Relaxed structures from a DFT study of the aqueous cleavage of the Al-O bond of Al(OH)2(H2O)-OSi(OH)3 (a cluster model of a silicate of Al) by HF2⁻; 3 further explicit waters

They can include metastable forms and fragments. Learned potentials proposed many of the starting structures.

The reactants' complex (1 Al, 2 F, 14 H, 10 O and 1 Si atoms, charge -1, singlet), relaxed in B3LYP-D4 in a continuum of water:
28
pbc="F F F"
O -2.256 2.163 -1.263
Si -2.693 0.741 -0.585
O -2.736 0.815 1.058
O -4.248 0.54 -1.086
O -1.727 -0.456 -1.065
Al -0.176 -1.197 -1.141
O 0.062 -2.536 -2.207
O 1.049 0.055 -1.596
O 0.241 -1.692 0.575
F 3.101 0.137 -0.233
F 0.301 2.391 -1.352
O 1.508 1.933 1.008
O -0.271 0.321 2.153
O 2.76 -2.16 0.86
H -1.267 2.314 -1.322
H -1.882 0.658 1.526
H -4.764 -0.164 -0.667
H -0.449 -3.344 -2.069
H 1.945 0.049 -1.073
H 1.211 -1.964 0.743
H 0.025 -0.988 1.268
H 0.724 1.039 -1.558
H 2.179 1.3 0.656
H 1.029 2.225 0.194
H -0.137 0.266 3.111
H 0.407 0.974 1.799
H 3.007 -1.263 0.484
H 3.058 -2.154 1.782

The products' complex (1 Al, 2 F, 14 H, 10 O and 1 Si atoms, charge -1, singlet), relaxed in B3LYP-D4 in a continuum of water:
28
pbc="F F F"
O -0.68 3.35 -1.026
Si -0.164 1.941 -0.369
O -0.887 0.795 -1.287
O -0.638 1.884 1.192
O 1.468 1.795 -0.401
Al -1.239 -1.847 1.282
O -0.364 -0.618 2.188
O -0.665 -1.702 -0.38
O 2.081 -1.813 -0.651
F -1 -3.409 1.919
F -2.931 -1.545 1.327
O 2.301 -0.12 1.571
O -3.67 0.396 -0.58
O 2.567 0.289 -2.311
H -0.274 4.178 -0.732
H -0.767 -0.157 -1.002
H -0.547 1 1.64
H 2.147 0.645 0.979
H -1.08 -2.282 -1.036
H -0.48 -0.607 3.149
H 1.095 -1.844 -0.607
H 1.879 1.327 -1.181
H 1.392 -0.354 1.873
H 2.311 -1.31 0.164
H -3.496 -0.28 0.103
H -2.778 0.62 -0.91
H 2.398 -0.55 -1.804
H 2.022 0.219 -3.11

An intermediate (1 Al, 2 F, 14 H, 10 O and 1 Si atoms, charge -1, singlet), relaxed in B3LYP-D4 in a continuum of water:
28
pbc="F F F"
O -2.549 1.182 -0.735
Si -2.244 -0.374 -1.143
O -3.708 -1.065 -1.472
O -1.455 -0.511 -2.573
O -1.458 -1.127 0.039
Al -0.126 -1.912 0.793
O 0.697 -0.735 1.918
O 1.057 -2.438 -0.381
O 2.889 0.353 1.059
F -0.639 2.497 0.35
F -0.67 -3.177 1.799
O 1.551 1.811 -0.781
O 1.221 -0.498 -2.292
O -0.591 1.366 2.639
H -1.806 1.706 -0.313
H -4.413 -0.939 -0.821
H -0.459 -0.503 -2.528
H 0.154 0.068 2.251
H 1.869 -2.864 -0.073
H 1.59 -0.36 1.606
H 3.456 -0.278 0.589
H -1.508 1.177 2.891
H 1.955 2.597 -1.177
H 0.693 2.117 -0.354
H 1.373 0.338 -1.795
H 1.273 -1.212 -1.608
H 2.494 0.928 0.351
H -0.647 1.852 1.76

An intermediate (1 Al, 2 F, 14 H, 10 O and 1 Si atoms, charge -1, singlet), relaxed in B3LYP-D4 in a continuum of water:
28
pbc="F F F"
O -0.398 -1.88 -0.673
Si -1.538 -0.741 -0.34
O -2.983 -1.353 -0.841
O -1.311 0.586 -1.283
O -1.53 -0.357 1.218
Al -0.669 0.294 2.574
O 0.276 1.674 2.016
O -0.983 2.91 -0.022
O 1.266 0.781 -2.356
F 0.373 -0.908 3.233
F -1.752 0.732 3.818
O 1.725 -1.815 0.95
O 2.264 0.775 0.258
O 1.196 -1.972 -2.931
H 0.391 -1.906 -0.056
H 0.54 -2.015 -2.197
H -1.272 1.472 -0.823
H -3.228 -2.235 -0.528
H -0.522 2.551 0.782
H 0.702 2.24 2.675
H 2.025 -0.904 0.692
H 1.395 -0.141 -2.67
H -1.799 3.314 0.31
H 1.336 -1.68 1.836
H 1.555 1.155 0.826
H 1.925 0.825 -0.667
H 0.326 0.775 -2.066
H 0.692 -2.176 -3.733

An intermediate (1 Al, 2 F, 14 H, 10 O and 1 Si atoms, charge -1, singlet), relaxed in B3LYP-D4 in a continuum of water:
28
pbc="F F F"
O -1.475 2.073 0.384
Si 0.124 2.018 0.066
O 0.952 3.297 0.673
O 0.47 2.077 -1.514
O 0.627 0.6 0.769
Al -0.331 -0.838 1.986
O -1.41 0.523 2.43
O -0.633 -1.731 0.449
O 1.162 -1.888 -1.501
F -1.114 -2.036 3.036
F 1.237 -0.996 2.706
O -0.328 -0.029 -2.932
O -2.406 -0.337 -1.115
O 2.91 -0.366 -0.107
H -1.664 1.538 1.225
H 0.856 3.496 1.616
H 0.188 1.308 -2.092
H -1.169 -0.164 -2.432
H -1.047 -2.591 0.61
H -2.162 0.269 2.981
H 0.487 -1.9 -0.757
H 1.544 0.28 0.504
H 0.259 -0.735 -2.574
H 1.294 -2.811 -1.764
H -2.369 0.549 -0.71
H -1.81 -0.879 -0.535
H 2.436 -0.987 -0.716
H 3.374 0.259 -0.685
